Relaxed structures from a DFT study of these cases:
- HfCl4 adsorbed on a full inhibitor layer of pivalic acid (bound by tBuCOOH + OH* → C5H9O2* + H2O; 2.8 per nm²) on amorphous SiO2 with 4.1 OH per nm²
- the reaction O-H* + HfCl4 → O-HfCl3* + HCl at a full inhibitor layer of pivalic acid (bound by tBuCOOH + OH* → C5H9O2* + H2O; 2.8 per nm²) on amorphous SiO2 with 4.1 OH per nm²
- the reaction [C5H9O2]* + HfCl4 → Cl* + [C5H9O2]HfCl3 at a full inhibitor layer of pivalic acid (bound by tBuCOOH + OH* → C5H9O2* + H2O; 2.8 per nm²) on amorphous SiO2 with 4.1 OH per nm²
- HfCl4 adsorbed on a full inhibitor layer of pivalic acid (bound by tBuCOOH + OH* → C5H9O2* + H2O; 2.8 per nm²), less one molecule per cell, on amorphous SiO2 with 4.1 OH per nm²
- the reaction O-H* + HfCl4 → O-HfCl3* + HCl at a full inhibitor layer of pivalic acid (bound by tBuCOOH + OH* → C5H9O2* + H2O; 2.8 per nm²), less one molecule per cell, on amorphous SiO2 with 4.1 OH per nm²
- the reaction [C5H9O2]* + HfCl4 → Cl* + [C5H9O2]HfCl3 at a full inhibitor layer of pivalic acid (bound by tBuCOOH + OH* → C5H9O2* + H2O; 2.8 per nm²), less one molecule per cell, on amorphous SiO2 with 4.1 OH per nm²

They can include metastable forms and reference structures, such as a clean host or a free molecule. Learned potentials proposed many of the starting structures, and made any amorphous part.

A slab (C15Cl4H36HfO63Si29), relaxed in r2SCAN+rVV10 with the first 34 atoms held:
148
Lattice="12.0481 0 0 -0.1842 12.0409 0 0 0 27.5" pbc="T T F"
H 6.495 8.504 6
H 1.397 2.37 6.221
H 5.891 4.253 6.189
H 11.44 11.547 6.235
O 0.269 11.591 6.618
O 0.771 2.226 6.933
O 8.161 3.645 7.092
H 10.633 4.226 7.212
Si 6.606 3.958 7.436
Si 6.571 8.685 7.449
Si 0.771 0.764 7.654
O 7.192 10.182 7.743
H 2.94 4.14 7.884
Si 9.444 3.98 8.027
O 5.941 2.668 8.148
O 7.549 7.546 8.092
O 5.076 8.57 8.086
O 2.237 0.405 8.21
O 6.488 5.182 8.481
O 9.145 0.083 8.704
O 11.695 0.874 8.784
O 9.067 5.368 8.81
O 3.884 10.753 8.875
O 9.703 2.679 8.951
Si 7.654 6.183 8.968
Si 7.948 10.878 9
Si 3.326 0.06 9.347
Si 10.2 1.178 9.301
Si 4.285 9.267 9.312
O 8.806 9.659 9.647
O 2.968 8.441 9.835
O 6.863 11.426 10.101
O 5.329 9.28 10.562
O 2.308 11.819 10.685
Si 3.011 4.306 9.331
O 3.013 5.901 9.472
O 4.468 1.165 9.658
Si 5.358 2.515 9.666
O 4.379 3.748 9.987
O 1.795 3.616 10.152
O 7.333 6.437 10.534
Si 2.841 7.028 10.586
O 6.514 2.611 10.816
O 10.327 1.106 10.9
Si 9.202 9.475 11.21
O 1.397 6.8 11.291
O 10.689 10.017 11.442
O 11.712 3.301 11.53
O 4.123 7.039 11.595
Si 1.282 3.342 11.667
O 9.023 7.964 11.731
Si 7.104 11.471 11.712
O 9.012 3.178 11.778
Si 10.439 2.385 11.898
Si 4.975 8.399 11.92
Si 7.589 2.425 12.014
Si 7.689 7.074 11.972
Si 1.993 0.318 12.119
O 7.939 0.851 12.088
O 8.183 10.354 12.091
O 1.95 1.951 12.208
O 0.302 11.859 12.317
O 6.408 7.933 12.517
O 1.674 4.595 12.65
Si 11.428 10.618 12.742
O 5.86 11.274 12.727
Si 1.149 6.143 12.763
O 3.989 9.27 12.864
O 8.052 5.962 13.085
O 2.73 11.647 13.249
O 0.294 9.395 13.256
O 10.728 1.826 13.369
O 11.692 6.16 13.379
O 7.086 2.756 13.53
O 1.92 7.212 13.732
O 10.351 11.244 13.802
Si 3.35 10.31 13.937
Si 1.138 8.528 14.334
Si 10.333 0.692 14.424
Si 5.96 11.224 14.379
Si 8.58 5.805 14.601
Si 7.418 1.842 14.84
O 9.071 4.302 14.835
O 6.312 0.683 14.927
O 8.84 1.051 14.927
H 4.58 7.632 14.894
O 2.272 9.537 14.873
O 7.037 10.146 14.864
O 4.522 10.755 14.931
H 4.78 5.875 15.009
Si 11.352 6.549 14.958
O 9.748 6.854 14.988
H 7.887 10.305 15.3
O 0.055 7.943 15.373
O 7.227 6.149 15.529
C 4.514 6.775 15.565
O 11.391 0.699 15.698
H 9.286 3.969 15.738
O 11.617 2.902 15.816
H 2.488 0.98 15.946
H 3.477 6.685 15.89
H 11.779 4.512 15.96
O 11.892 5.483 16.006
C 11.936 1.809 16.226
O 7.179 2.697 16.217
C 6.851 7.045 16.399
H 1.332 11.644 16.507
Cl 9.598 10.098 16.652
C 1.953 0.557 16.801
C 5.4 6.977 16.796
O 7.642 7.846 16.91
H 5.121 9.123 16.93
H 2.052 3.321 16.961
H 5.564 4.831 17.156
C 0.882 1.525 17.327
C 7.978 2.677 17.315
O 9.111 3.094 17.255
H 7.426 0.068 17.588
H 2.681 0.368 17.593
C 4.993 8.237 17.554
H 5.419 1.626 17.659
C 5.304 5.735 17.709
C 1.515 2.838 17.781
H 3.939 8.161 17.826
H 0.763 3.538 18.148
H 4.273 5.646 18.06
Hf 9.293 8.303 18.207
H 11.517 11.968 18.171
Cl 9.401 5.952 18.36
H 8.912 0.487 18.458
C 7.824 0.568 18.475
C 0.107 0.868 18.483
C 7.368 2.042 18.546
C 5.84 2.094 18.55
H 5.577 8.366 18.465
H 2.225 2.637 18.586
H 5.473 3.119 18.611
H 5.959 5.825 18.579
H 11.373 1.536 18.854
Cl 11.44 8.634 19.08
H 0.798 0.662 19.302
H 7.449 0.039 19.353
H 5.474 1.554 19.425
C 7.943 2.71 19.795
H 9.03 2.655 19.807
H 7.66 3.764 19.84
Cl 7.971 9.054 19.957
H 7.555 2.212 20.685

A slab (C15H36O63Si29), relaxed in r2SCAN+rVV10 with the first 34 atoms held:
143
Lattice="12.0481 0 0 -0.1842 12.0409 0 0 0 27.5" pbc="T T F"
H 6.495 8.504 6
H 1.397 2.37 6.221
H 5.891 4.253 6.189
H 11.44 11.547 6.235
O 0.269 11.591 6.618
O 0.771 2.226 6.933
O 8.161 3.645 7.092
H 10.633 4.226 7.212
Si 6.606 3.958 7.436
Si 6.571 8.685 7.449
Si 0.771 0.764 7.654
O 7.192 10.182 7.743
H 2.94 4.14 7.884
Si 9.444 3.98 8.027
O 5.941 2.668 8.148
O 7.549 7.546 8.092
O 5.076 8.57 8.086
O 2.237 0.405 8.21
O 6.488 5.182 8.481
O 9.145 0.083 8.704
O 11.695 0.874 8.784
O 9.067 5.368 8.81
O 3.884 10.753 8.875
O 9.703 2.679 8.951
Si 7.654 6.183 8.968
Si 7.948 10.878 9
Si 3.326 0.06 9.347
Si 10.2 1.178 9.301
Si 4.285 9.267 9.312
O 8.806 9.659 9.647
O 2.968 8.441 9.835
O 6.863 11.426 10.101
O 5.329 9.28 10.562
O 2.308 11.819 10.685
Si 3.005 4.297 9.332
O 2.998 5.893 9.464
O 4.473 1.163 9.656
Si 5.357 2.518 9.662
O 4.378 3.749 9.987
O 1.8 3.595 10.162
O 7.305 6.455 10.515
Si 2.847 7.022 10.578
O 6.528 2.625 10.796
O 10.325 1.099 10.906
Si 9.187 9.477 11.218
O 1.408 6.793 11.294
O 10.661 10.014 11.503
O 11.725 3.269 11.558
O 4.139 7.024 11.573
Si 1.296 3.31 11.679
O 9.004 7.967 11.732
Si 7.084 11.49 11.704
O 9.029 3.168 11.799
Si 10.448 2.361 11.926
Si 4.978 8.386 11.918
Si 7.588 2.442 12.005
Si 7.675 7.063 11.955
Si 1.999 0.283 12.138
O 7.926 0.863 12.079
O 8.152 10.354 12.11
O 1.958 1.919 12.223
O 0.306 11.809 12.285
O 6.416 7.941 12.518
O 1.68 4.575 12.653
O 5.827 11.307 12.702
Si 1.157 6.122 12.758
Si 11.432 10.609 12.793
O 4.001 9.226 12.888
O 8.037 5.907 13.005
O 2.767 11.582 13.217
O 11.689 6.149 13.349
O 0.255 9.361 13.327
O 10.735 1.821 13.418
O 7.049 2.787 13.505
O 1.927 7.177 13.742
O 10.358 11.237 13.871
Si 3.356 10.267 13.957
H 7.842 10.154 14.21
Si 1.137 8.477 14.361
Si 5.922 11.286 14.352
Si 10.271 0.692 14.46
Si 8.504 5.794 14.547
O 8.738 1.025 14.834
Si 7.35 1.859 14.809
O 9.083 4.313 14.785
O 6.18 0.76 14.897
Si 11.27 6.524 14.907
O 9.684 6.864 14.89
O 2.275 9.49 14.893
O 7.157 10.374 14.852
O 4.544 10.71 14.947
O 0.997 0.306 15.084
H 5.099 7.654 15.086
O 7.151 6.253 15.372
O 0.068 7.837 15.4
H 4.312 6.131 15.519
H 9.166 3.951 15.704
O 11.049 0.869 15.913
H 11.232 4.505 15.851
O 11.692 5.344 15.93
C 4.644 7.097 15.905
C 0.332 0.646 16.033
O 7.213 2.702 16.211
H 3.766 7.648 16.246
C 6.845 6.132 16.681
H 6.69 8.804 16.682
H 2.877 1.305 16.755
O 9.229 3.108 17.085
C 5.617 6.937 17.072
H 2.42 11.644 17.118
C 8.09 2.72 17.241
H 1.01 3.027 17.188
C 2.367 0.62 17.434
C 0.86 0.864 17.433
O 7.522 5.481 17.44
C 6.151 8.319 17.497
H 6.971 0.278 17.568
H 5.304 8.955 17.766
C 0.544 2.304 17.861
H 11.518 2.49 17.878
H 5.452 2.239 17.956
H 4.519 5.29 17.967
H 8.649 0.303 18.141
H 0.157 10.88 18.063
C 4.923 6.263 18.254
H 11.129 0.043 18.39
C 7.63 0.626 18.365
H 2.758 0.772 18.442
H 6.811 8.23 18.361
C -0.027 11.912 18.371
C 7.552 2.159 18.533
H 4.092 6.887 18.589
C 6.101 2.582 18.762
H 6.026 3.667 18.837
H 0.944 2.474 18.863
H 5.612 6.121 19.087
H 7.317 0.154 19.299
H 0.363 12.038 19.383
H 9.47 2.285 19.55
H 5.748 2.143 19.698
C 8.44 2.614 19.689
H 8.438 3.701 19.768
H 8.064 2.191 20.622

A slab (C15H36O63Si29), relaxed in r2SCAN+rVV10 with the first 34 atoms held:
143
Lattice="12.0481 0 0 -0.1842 12.0409 0 0 0 27.5" pbc="T T F"
H 6.495 8.504 6
H 1.397 2.37 6.221
H 5.891 4.253 6.189
H 11.44 11.547 6.235
O 0.269 11.591 6.618
O 0.771 2.226 6.933
O 8.161 3.645 7.092
H 10.633 4.226 7.212
Si 6.606 3.958 7.436
Si 6.571 8.685 7.449
Si 0.771 0.764 7.654
O 7.192 10.182 7.743
H 2.94 4.14 7.884
Si 9.444 3.98 8.027
O 5.941 2.668 8.148
O 7.549 7.546 8.092
O 5.076 8.57 8.086
O 2.237 0.405 8.21
O 6.488 5.182 8.481
O 9.145 0.083 8.704
O 11.695 0.874 8.784
O 9.067 5.368 8.81
O 3.884 10.753 8.875
O 9.703 2.679 8.951
Si 7.654 6.183 8.968
Si 7.948 10.878 9
Si 3.326 0.06 9.347
Si 10.2 1.178 9.301
Si 4.285 9.267 9.312
O 8.806 9.659 9.647
O 2.968 8.441 9.835
O 6.863 11.426 10.101
O 5.329 9.28 10.562
O 2.308 11.819 10.685
Si 3.006 4.303 9.336
O 2.993 5.897 9.486
O 4.469 1.165 9.66
Si 5.357 2.518 9.665
O 4.38 3.752 9.984
O 1.802 3.599 10.165
O 7.313 6.463 10.515
Si 2.844 7.031 10.598
O 6.52 2.617 10.808
O 10.335 1.098 10.896
Si 9.194 9.483 11.215
O 1.414 6.807 11.333
O 10.67 10.039 11.474
O 11.728 3.283 11.555
O 4.138 7.039 11.592
Si 1.297 3.327 11.685
O 9.021 7.975 11.734
Si 7.095 11.497 11.705
O 9.029 3.179 11.762
Si 10.446 2.373 11.9
Si 4.992 8.393 11.925
Si 7.6 2.442 12.003
Si 7.697 7.061 11.958
Si 2.008 0.302 12.132
O 7.952 0.864 12.071
O 8.158 10.355 12.11
O 1.967 1.934 12.225
O 0.314 11.846 12.35
O 6.43 7.936 12.521
O 1.691 4.582 12.664
O 5.845 11.333 12.717
Si 1.166 6.128 12.798
Si 11.443 10.603 12.772
O 4.024 9.257 12.892
O 8.085 5.898 12.987
O 0.316 9.369 13.247
O 2.75 11.621 13.252
O 10.716 1.779 13.359
O 11.708 6.139 13.405
O 7.096 2.776 13.514
O 1.939 7.184 13.784
O 10.38 11.203 13.873
Si 3.373 10.292 13.959
H 7.832 10.109 14.238
Si 1.141 8.506 14.35
Si 10.315 0.676 14.436
Si 5.947 11.306 14.37
Si 8.557 5.737 14.53
O 9.171 4.262 14.708
Si 7.421 1.867 14.83
O 6.246 0.771 14.931
O 8.803 1.011 14.883
O 9.684 6.841 14.924
O 2.276 9.526 14.885
O 7.152 10.36 14.871
O 4.546 10.766 14.949
Si 11.286 6.558 14.959
H 4.622 5.422 15.057
H 5.354 7.809 15.173
O 7.151 6.073 15.324
O 0.016 7.949 15.364
O 11.926 2.897 15.576
H 9.417 3.937 15.602
O 11.319 0.755 15.75
H 2.524 0.921 15.909
H 11.82 4.532 15.874
C -0.014 1.833 16.139
C 4.445 5.418 16.134
O 11.754 5.49 16.051
O 7.294 2.74 16.208
C 5.172 7.814 16.247
H 3.404 5.701 16.311
H 4.145 8.141 16.425
H 4.594 4.402 16.508
H 1.321 11.625 16.479
C 6.799 5.958 16.62
H 5.846 8.546 16.697
C 1.974 0.525 16.767
C 5.369 6.419 16.85
H 2.171 3.275 16.863
O 9.33 3.037 17.093
C 8.166 2.746 17.249
C 0.936 1.539 17.279
O 7.544 5.511 17.457
H 2.696 0.319 17.56
C 1.624 2.834 17.698
H 7.504 0.219 17.786
H 5.573 1.831 17.829
H 0.904 3.574 18.051
H 11.724 -0.001 18.165
C 5.078 6.45 18.346
C 0.148 0.939 18.449
H 2.332 2.625 18.502
H 5.773 3.467 18.471
H 4.053 6.784 18.51
H 9.029 0.636 18.591
C 7.947 0.773 18.617
C 7.579 2.271 18.559
C 6.06 2.425 18.603
H 11.426 1.632 18.793
H 5.196 5.466 18.8
H 5.752 7.135 18.861
H 0.832 0.747 19.278
H 7.563 0.351 19.548
H 5.697 2.09 19.577
H 9.323 2.928 19.673
C 8.239 3.026 19.711
H 7.991 4.087 19.663
H 7.884 2.621 20.66

A slab (C15H36O63Si29), relaxed in r2SCAN+rVV10 with the first 34 atoms held:
143
Lattice="12.0481 0 0 -0.1842 12.0409 0 0 0 27.5" pbc="T T F"
H 6.495 8.504 6
H 1.397 2.37 6.221
H 5.891 4.253 6.189
H 11.44 11.547 6.235
O 0.269 11.591 6.618
O 0.771 2.226 6.933
O 8.161 3.645 7.092
H 10.633 4.226 7.212
Si 6.606 3.958 7.436
Si 6.571 8.685 7.449
Si 0.771 0.764 7.654
O 7.192 10.182 7.743
H 2.94 4.14 7.884
Si 9.444 3.98 8.027
O 5.941 2.668 8.148
O 7.549 7.546 8.092
O 5.076 8.57 8.086
O 2.237 0.405 8.21
O 6.488 5.182 8.481
O 9.145 0.083 8.704
O 11.695 0.874 8.784
O 9.067 5.368 8.81
O 3.884 10.753 8.875
O 9.703 2.679 8.951
Si 7.654 6.183 8.968
Si 7.948 10.878 9
Si 3.326 0.06 9.347
Si 10.2 1.178 9.301
Si 4.285 9.267 9.312
O 8.806 9.659 9.647
O 2.968 8.441 9.835
O 6.863 11.426 10.101
O 5.329 9.28 10.562
O 2.308 11.819 10.685
Si 3.006 4.302 9.335
O 2.993 5.896 9.483
O 4.469 1.166 9.66
Si 5.358 2.518 9.666
O 4.381 3.752 9.984
O 1.803 3.598 10.164
O 7.318 6.459 10.518
Si 2.843 7.029 10.595
O 6.519 2.616 10.812
O 10.337 1.1 10.897
Si 9.196 9.481 11.214
O 1.411 6.804 11.327
O 10.672 10.037 11.471
O 11.729 3.283 11.557
O 4.137 7.037 11.589
Si 1.298 3.327 11.684
O 9.02 7.974 11.735
Si 7.097 11.495 11.704
O 9.029 3.179 11.767
Si 10.446 2.374 11.901
Si 4.987 8.393 11.922
Si 7.6 2.439 12.007
Si 7.693 7.064 11.962
Si 2.011 0.302 12.133
O 7.953 0.862 12.07
O 8.161 10.355 12.108
O 1.968 1.934 12.223
O 0.319 11.843 12.354
O 6.427 7.944 12.517
O 1.697 4.583 12.66
O 5.845 11.327 12.712
Si 1.167 6.127 12.794
Si 11.444 10.6 12.771
O 4.013 9.258 12.88
O 8.065 5.913 13.012
O 0.312 9.364 13.247
O 2.758 11.626 13.254
O 10.714 1.78 13.362
O 11.713 6.135 13.411
O 7.1 2.765 13.522
O 1.941 7.189 13.773
O 10.38 11.2 13.87
Si 3.374 10.29 13.956
H 7.85 10.122 14.212
Si 1.145 8.505 14.347
Si 10.318 0.673 14.437
Si 5.952 11.292 14.364
Si 8.545 5.775 14.553
O 9.126 4.291 14.745
Si 7.423 1.853 14.837
O 7.161 10.341 14.849
O 6.249 0.753 14.929
O 8.806 0.999 14.886
O 9.697 6.862 14.922
O 2.273 9.531 14.881
O 4.556 10.742 14.947
Si 11.293 6.558 14.964
H 5.144 7.63 15.05
O 7.174 6.199 15.372
O 0.031 7.944 15.371
H 4.343 6.107 15.452
O 11.933 2.893 15.579
H 9.377 3.961 15.637
O 11.327 0.75 15.747
H 2.522 0.876 15.907
H 11.812 4.531 15.882
C 4.669 7.069 15.854
C -0.005 1.827 16.137
O 11.741 5.487 16.06
O 7.288 2.711 16.222
H 3.784 7.617 16.18
H 1.301 11.6 16.49
C 6.851 6.088 16.675
H 6.697 8.761 16.679
C 1.969 0.495 16.769
H 2.219 3.237 16.851
C 5.615 6.895 17.042
O 9.326 3.023 17.096
C 0.947 1.528 17.275
C 8.163 2.731 17.259
O 7.517 5.447 17.452
C 6.149 8.272 17.485
H 2.69 0.284 17.561
H 7.318 0.248 17.749
C 1.656 2.816 17.685
H 5.302 8.91 17.752
H 5.528 2.04 17.87
H 4.457 5.268 17.899
H 0.946 3.572 18.025
H 11.717 0.011 18.179
C 4.889 6.223 18.205
H 6.803 8.173 18.353
H 8.897 0.518 18.514
C 0.151 0.95 18.452
H 2.352 2.6 18.498
H 4.073 6.866 18.542
C 7.83 0.741 18.579
C 7.578 2.264 18.572
H 5.881 3.608 18.615
C 6.079 2.538 18.668
H 11.433 1.654 18.783
H 5.565 6.047 19.042
H 0.83 0.762 19.285
H 7.444 0.324 19.511
H 5.711 2.166 19.626
H 9.393 2.723 19.676
C 8.325 2.933 19.724
H 8.188 4.014 19.688
H 7.938 2.559 20.673

A slab (C15Cl4H36HfO63Si29), relaxed in r2SCAN+rVV10 with the first 34 atoms held:
148
Lattice="12.0481 0 0 -0.1842 12.0409 0 0 0 27.5" pbc="T T F"
H 6.495 8.504 6
H 1.397 2.37 6.221
H 5.891 4.253 6.189
H 11.44 11.547 6.235
O 0.269 11.591 6.618
O 0.771 2.226 6.933
O 8.161 3.645 7.092
H 10.633 4.226 7.212
Si 6.606 3.958 7.436
Si 6.571 8.685 7.449
Si 0.771 0.764 7.654
O 7.192 10.182 7.743
H 2.94 4.14 7.884
Si 9.444 3.98 8.027
O 5.941 2.668 8.148
O 7.549 7.546 8.092
O 5.076 8.57 8.086
O 2.237 0.405 8.21
O 6.488 5.182 8.481
O 9.145 0.083 8.704
O 11.695 0.874 8.784
O 9.067 5.368 8.81
O 3.884 10.753 8.875
O 9.703 2.679 8.951
Si 7.654 6.183 8.968
Si 7.948 10.878 9
Si 3.326 0.06 9.347
Si 10.2 1.178 9.301
Si 4.285 9.267 9.312
O 8.806 9.659 9.647
O 2.968 8.441 9.835
O 6.863 11.426 10.101
O 5.329 9.28 10.562
O 2.308 11.819 10.685
Si 3.009 4.295 9.329
O 3.001 5.89 9.47
O 4.47 1.163 9.656
Si 5.354 2.515 9.656
O 4.382 3.749 9.988
O 1.801 3.576 10.134
O 7.322 6.443 10.528
Si 2.842 7.024 10.578
O 6.544 2.606 10.762
O 10.34 1.113 10.905
Si 9.177 9.474 11.224
O 1.396 6.809 11.282
O 11.737 3.298 11.548
O 10.646 10.029 11.522
O 4.13 7.032 11.579
Si 1.311 3.322 11.663
Si 7.084 11.506 11.699
O 9.031 3.191 11.762
O 8.996 7.966 11.752
Si 10.454 2.396 11.902
Si 4.969 8.393 11.921
Si 7.598 2.448 11.973
Si 7.666 7.058 11.975
Si 1.997 0.291 12.135
O 7.952 0.869 12.08
O 8.132 10.349 12.107
O 1.957 1.923 12.203
O 0.303 11.83 12.357
O 6.407 7.946 12.522
O 1.737 4.594 12.6
Si 1.185 6.126 12.749
O 5.81 11.345 12.675
Si 11.398 10.629 12.821
O 3.998 9.253 12.88
O 7.994 5.92 13.066
O 2.729 11.603 13.257
O 10.717 1.867 13.4
O 7.026 2.822 13.442
O 11.734 6.09 13.371
O 0.207 9.393 13.398
O 1.934 7.213 13.713
O 10.313 11.302 13.865
Si 3.355 10.277 13.964
H 7.788 10.145 14.093
Si 5.922 11.332 14.326
Si 10.225 0.762 14.444
Si 1.131 8.478 14.383
Si 8.53 5.776 14.582
Si 7.306 1.954 14.789
O 8.992 4.248 14.816
O 7.192 10.447 14.789
O 6.192 0.797 14.869
O 8.732 1.17 14.894
Si 11.333 6.441 14.938
O 9.748 6.792 14.9
O 2.272 9.503 14.896
O 4.551 10.747 14.93
O 0.078 7.8 15.406
O 7.276 6.317 15.535
Cl 2.209 3.072 15.589
H 5.724 8.312 15.574
H 9.29 4.009 15.71
O 11.166 0.809 15.788
O 11.667 5.215 15.906
O 6.959 2.866 16.098
H 4.746 7.046 16.337
C 5.371 7.92 16.526
H 7.929 9.076 16.643
C 7.429 6.506 16.853
C 11.255 1.378 16.974
H 4.748 8.681 16.998
H 10.066 10.806 16.996
O 11.573 2.558 17.071
Hf 0.879 4.266 17.111
C 7.567 2.919 17.301
H 4.727 2.977 17.32
O 8.774 2.941 17.391
Cl 2.238 6.188 17.355
C 6.539 7.579 17.447
H 0.465 11.218 17.368
O 8.281 5.9 17.48
C 7.485 8.79 17.596
H 8.847 11.94 17.603
H 5.423 4.556 17.659
H 5.954 0.885 17.84
C 9.798 11.454 17.832
H 6.905 9.642 17.96
C 11.076 0.441 18.139
C 5.266 3.556 18.068
H 9.864 5.421 18.179
H 8.277 8.568 18.313
C 0.21 11.769 18.274
H 1.187 0.444 18.498
C 6.589 2.89 18.454
C 6.337 1.392 18.729
H 9.653 10.825 18.711
H 5.31 6.367 18.784
C 6.041 7.173 18.835
H 4.63 3.647 18.949
Cl 10.908 5.145 18.923
H 7.25 0.893 19.063
H 0.139 11.059 19.1
Cl 1.661 3.381 19.223
H 9.825 1.769 19.301
H 5.551 8.034 19.294
C 10.757 1.216 19.414
H 5.588 1.304 19.518
H 7.413 4.602 19.5
H 6.866 6.867 19.478
H 11.549 1.921 19.658
C 7.211 3.547 19.684
H 8.15 3.068 19.96
H 10.654 0.509 20.238
H 6.52 3.467 20.523

A slab (C15Cl3H35HfO63Si29), relaxed in r2SCAN+rVV10 with the first 34 atoms held:
146
Lattice="12.0481 0 0 -0.1842 12.0409 0 0 0 27.5" pbc="T T F"
H 6.495 8.504 6
H 1.397 2.37 6.221
H 5.891 4.253 6.189
H 11.44 11.547 6.235
O 0.269 11.591 6.618
O 0.771 2.226 6.933
O 8.161 3.645 7.092
H 10.633 4.226 7.212
Si 6.606 3.958 7.436
Si 6.571 8.685 7.449
Si 0.771 0.764 7.654
O 7.192 10.182 7.743
H 2.94 4.14 7.884
Si 9.444 3.98 8.027
O 5.941 2.668 8.148
O 7.549 7.546 8.092
O 5.076 8.57 8.086
O 2.237 0.405 8.21
O 6.488 5.182 8.481
O 9.145 0.083 8.704
O 11.695 0.874 8.784
O 9.067 5.368 8.81
O 3.884 10.753 8.875
O 9.703 2.679 8.951
Si 7.654 6.183 8.968
Si 7.948 10.878 9
Si 3.326 0.06 9.347
Si 10.2 1.178 9.301
Si 4.285 9.267 9.312
O 8.806 9.659 9.647
O 2.968 8.441 9.835
O 6.863 11.426 10.101
O 5.329 9.28 10.562
O 2.308 11.819 10.685
Si 3.024 4.305 9.324
O 3.081 5.902 9.424
O 4.476 1.155 9.656
Si 5.358 2.509 9.655
O 4.378 3.732 9.996
O 1.796 3.639 10.144
O 7.332 6.443 10.53
Si 2.867 7.01 10.549
O 6.557 2.613 10.748
O 10.342 1.118 10.91
O 1.407 6.735 11.201
Si 9.178 9.482 11.223
O 10.646 10.049 11.511
O 11.74 3.295 11.557
O 4.133 7.029 11.576
Si 1.314 3.334 11.664
Si 7.081 11.508 11.701
O 9.035 3.188 11.787
O 9.004 7.974 11.754
Si 10.458 2.393 11.92
Si 4.974 8.39 11.92
Si 7.593 2.455 11.975
Si 7.677 7.061 11.977
Si 2.002 0.297 12.134
O 7.942 0.875 12.075
O 8.131 10.353 12.108
O 1.968 1.929 12.173
O 0.307 11.839 12.372
O 6.412 7.942 12.521
O 1.722 4.587 12.64
Si 1.185 6.135 12.698
O 5.81 11.345 12.682
Si 11.376 10.653 12.821
O 4.007 9.251 12.88
O 8.022 5.93 13.071
O 2.743 11.605 13.244
O 11.73 6.117 13.314
O 10.733 1.876 13.427
O 6.987 2.843 13.427
O 0.142 9.411 13.437
O 1.919 7.284 13.594
O 10.275 11.323 13.844
Si 3.36 10.278 13.957
H 7.786 10.165 14.126
Si 5.912 11.343 14.334
Si 10.173 0.769 14.441
Si 1.123 8.492 14.353
Si 8.526 5.781 14.598
O 8.675 1.184 14.83
Si 7.256 1.978 14.779
O 8.973 4.243 14.841
O 7.188 10.477 14.814
O 6.144 0.816 14.862
Si 11.365 6.419 14.894
O 9.785 6.751 14.933
O 2.262 9.51 14.878
O 4.548 10.737 14.936
O 0.139 7.744 15.404
Cl 2.048 2.1 15.513
O 7.295 6.371 15.534
H 9.247 4.059 15.753
O 11.761 5.145 15.795
H 5.76 8.322 15.796
O 10.998 0.717 15.867
Cl 2.874 5.386 15.951
O 6.933 2.89 16.094
H 8.137 8.911 16.546
Hf 1.075 3.995 16.574
H 4.76 7.23 16.766
C 5.515 8.016 16.811
O 11.514 2.581 16.943
C 7.44 6.382 16.883
C 11.21 1.386 16.971
H 4.668 3.132 17.193
C 7.457 2.725 17.334
H 5.081 8.876 17.327
H 10.05 10.845 17.321
O 8.138 5.564 17.439
H 0.489 11.271 17.358
O 8.633 2.499 17.49
C 6.757 7.549 17.567
C 7.832 8.657 17.56
H 5.579 0.876 17.71
H 5.462 4.6 17.749
C 5.192 3.583 18.035
H 7.411 9.557 18.016
H 8.922 12.016 18.025
H 8.708 8.349 18.134
C 9.896 11.54 18.146
C 11.192 0.551 18.223
C 0.34 11.893 18.242
H 1.335 0.58 18.3
C 6.419 2.766 18.436
C 6 1.293 18.628
H 6.848 0.682 18.944
H 4.502 3.64 18.878
Cl 1.382 4.236 18.888
C 6.417 7.187 19.011
H 5.646 6.416 19.057
H 9.889 10.968 19.075
H 0.381 11.256 19.127
H 5.234 1.247 19.405
H 10.096 1.986 19.414
C 11.032 1.431 19.458
H 7.297 6.828 19.544
H 6.036 8.073 19.521
H 11.85 2.142 19.551
H 7.405 4.323 19.575
C 7.055 3.301 19.717
H 7.904 2.688 20.018
H 11.026 0.794 20.344
H 6.316 3.288 20.52
